Relaxed structures: P21/c Ag2SiS3(001) on Fm-3m CaO(100)

1 cell of Ag2SiS3(001) on 4 of CaO(100), with [010] along [011]; the film is strained by +2.9% and +2.5% in the plane and −3.5% along its normal. The learned potential PET-MAD placed the film on the substrate, for up to three pairs of terminations. DFT then relaxed up to 6 Å on each side of the interface, with the rest of the substrate held and the rest of the film rigid, and the same atoms of each slab alone.

The interface (16 Ag, 32 Ca, 32 O, 24 S and 8 Si atoms), relaxed in r2SCAN+rVV10:
112
Lattice="6.7783 0 0 0 6.7783 0 0 0 53.76" pbc="T T F"
Ca 1.696 1.692 6.888
Ca 5.085 1.692 6.888
O -0.001 3.386 6.919
O 3.389 3.386 6.919
Ca 1.696 5.081 6.888
Ca 5.085 5.081 6.888
O -0.001 6.775 6.919
O 3.389 6.775 6.919
O 1.694 1.694 9.263
O 5.083 1.694 9.263
Ca 0.001 3.388 9.254
Ca 3.39 3.388 9.254
O 1.694 5.084 9.263
O 5.083 5.084 9.263
Ca 0.001 6.777 9.254
Ca 3.39 6.777 9.254
O 0 0 11.645
O 3.389 0 11.645
Ca 1.695 1.695 11.645
Ca 5.084 1.695 11.645
O 0 3.389 11.645
O 3.389 3.389 11.645
Ca 1.695 5.084 11.645
Ca 5.084 5.084 11.645
Ca 0 0 14.042
Ca 3.389 0 14.042
O 1.695 1.695 14.042
O 5.084 1.695 14.042
Ca 0 3.389 14.042
Ca 3.389 3.389 14.042
O 1.695 5.084 14.042
O 5.084 5.084 14.042
O 0 0 16.438
O 3.389 0 16.438
Ca 1.695 1.695 16.438
Ca 5.084 1.695 16.438
O 0 3.389 16.438
O 3.389 3.389 16.438
Ca 1.695 5.084 16.438
Ca 5.084 5.084 16.438
Ca 0 0 18.835
Ca 3.389 0 18.835
O 1.695 1.695 18.835
O 5.084 1.695 18.835
Ca 0 3.389 18.835
Ca 3.389 3.389 18.835
O 1.695 5.084 18.835
O 5.084 5.084 18.835
Ca 1.697 1.693 21.224
Ca 5.083 1.693 21.203
O 0.006 3.396 21.236
O 3.383 3.396 21.224
Ca 1.696 5.085 21.23
Ca 5.083 5.084 21.23
O 0.007 6.771 21.224
O 3.385 6.771 21.241
O 1.695 1.694 23.528
O 5.086 1.695 23.499
O 5.088 5.083 23.546
Ca 3.428 0.033 23.607
Ca 6.759 0.037 23.607
Ca 3.41 3.351 23.611
Ca 6.744 3.355 23.585
O 1.695 5.085 23.63
Ag 1.621 5.104 25.9
S 3.552 3.648 26.541
S 6.507 6.618 26.589
Ag 5.847 4.307 27.311
S 2.959 0.456 28.006
Si 2.855 2.637 28.229
Si 0.786 0.52 28.262
S 0.68 2.693 28.437
Ag 4.434 5.751 29.574
S 3.803 3.299 29.98
S 0.113 6.358 30.024
Ag 5.373 1.571 31.056
Ag 1.972 4.828 31.052
S 3.497 0.027 32.074
S 0.448 3.062 32.157
Ag 1.085 0.639 32.635
S 4.056 3.627 33.606
Si 4.138 5.793 33.803
Si 6.224 3.743 33.865
S 6.306 5.91 34.057
Ag 2.498 2.115 35.023
S 3.137 6.477 35.51
S 0.09 2.735 35.593
Ag 4.986 1.192 36.623
Ag 1.611 4.71 36.616
S 3.476 3.164 37.637
S 6.526 6.199 37.712
Ag 5.898 3.785 38.194
S 2.928 0.001 39.167
Si 0.765 0.081 39.418
Si 2.815 2.175 39.37
S 0.651 2.253 39.62
Ag 4.452 5.248 40.594
S 3.829 2.832 41.08
S 0.101 5.866 41.15
Ag 5.373 1.07 42.177
Ag 1.972 4.326 42.174
S 3.515 6.322 43.198
S 0.41 2.602 43.305
Ag 1.106 0.185 43.58
S 4.072 3.264 44.844
Si 6.244 3.325 45.043
Si 4.212 5.421 44.972
S 6.391 5.493 45.11
Ag 2.307 1.552 45.93
S 3.326 6.174 46.721
S 0.17 2.521 46.846
Ag 5.2 0.895 46.867

The strained slab of P21/c Ag2SiS3(001) alone (16 Ag, 24 S and 8 Si atoms), relaxed in r2SCAN+rVV10:
48
Lattice="6.7783 0 0 0 6.7783 0 0 0 33.6" pbc="T T F"
Ag 1.799 4.99 6.527
S 3.57 3.383 6.578
S 6.704 6.507 6.698
Ag 5.716 4.33 7.48
S 3.003 0.397 8.306
Si 2.869 2.576 8.383
Si 0.821 0.46 8.451
S 0.692 2.627 8.591
Ag 4.475 5.708 9.819
S 3.81 3.29 10.126
S 0.119 6.338 10.227
Ag 5.383 1.567 11.241
Ag 1.981 4.824 11.238
S 3.507 0.023 12.259
S 0.458 3.058 12.343
Ag 1.095 0.635 12.82
S 4.066 3.623 13.791
Si 6.234 3.739 14.05
Si 4.147 5.789 13.988
S 6.315 5.906 14.242
Ag 2.508 2.111 15.208
S 3.147 6.473 15.695
S 0.1 2.731 15.778
Ag 4.996 1.188 16.808
Ag 1.62 4.706 16.801
S 3.486 3.16 17.822
S 6.535 6.195 17.897
Ag 5.907 3.78 18.379
S 2.938 6.776 19.352
Si 0.775 0.077 19.603
Si 2.825 2.171 19.556
S 0.661 2.249 19.805
Ag 4.462 5.244 20.78
S 3.839 2.828 21.265
S 0.11 5.862 21.335
Ag 5.383 1.065 22.363
Ag 1.981 4.322 22.359
S 3.525 6.317 23.384
S 0.42 2.598 23.491
Ag 1.116 0.181 23.766
S 4.082 3.26 25.029
Si 6.254 3.321 25.228
Si 4.222 5.417 25.157
S 6.401 5.489 25.295
Ag 2.317 1.548 26.115
S 3.336 6.17 26.907
S 0.18 2.517 27.031
Ag 5.21 0.89 27.053

The strained slab of P21/c Ag2SiS3(001) alone (16 Ag, 24 S and 8 Si atoms), relaxed in r2SCAN+rVV10:
48
Lattice="6.7783 0 0 0 6.7783 0 0 0 33.6" pbc="T T F"
Ag 5.171 1.622 6.518
S 3.628 3.479 6.596
S 6.757 6.618 6.663
Ag 5.778 4.463 7.47
S 2.989 0.456 8.314
Si 0.818 0.59 8.434
Si 2.927 2.645 8.39
S 0.756 2.767 8.576
Ag 4.483 5.782 9.82
S 3.83 3.365 10.148
S 0.115 6.45 10.201
Ag 5.383 1.652 11.242
Ag 1.982 4.909 11.238
S 3.507 0.108 12.26
S 0.459 3.142 12.343
Ag 1.095 0.72 12.821
S 4.066 3.708 13.792
Si 4.148 5.874 13.989
Si 6.234 3.824 14.051
S 6.316 5.991 14.243
Ag 2.508 2.196 15.209
S 3.147 6.557 15.695
S 0.1 2.816 15.779
Ag 4.997 1.273 16.809
Ag 1.621 4.791 16.802
S 3.486 3.245 17.823
S 6.536 6.279 17.898
Ag 5.908 3.865 18.38
S 2.938 0.082 19.353
Si 0.775 0.162 19.604
Si 2.825 2.255 19.556
S 0.661 2.334 19.806
Ag 4.463 5.328 20.78
S 3.839 2.913 21.266
S 0.111 5.947 21.336
Ag 5.383 1.15 22.363
Ag 1.982 4.407 22.36
S 3.522 6.381 23.42
S 0.432 2.687 23.457
Ag 1.117 0.281 23.769
S 4.149 3.287 25.047
Si 6.31 3.409 25.216
Si 4.23 5.457 25.179
S 6.391 5.595 25.291
Ag 2.393 1.567 26.131
S 3.398 6.208 26.95
S 0.26 2.586 27.005
Ag 1.783 4.451 27.06
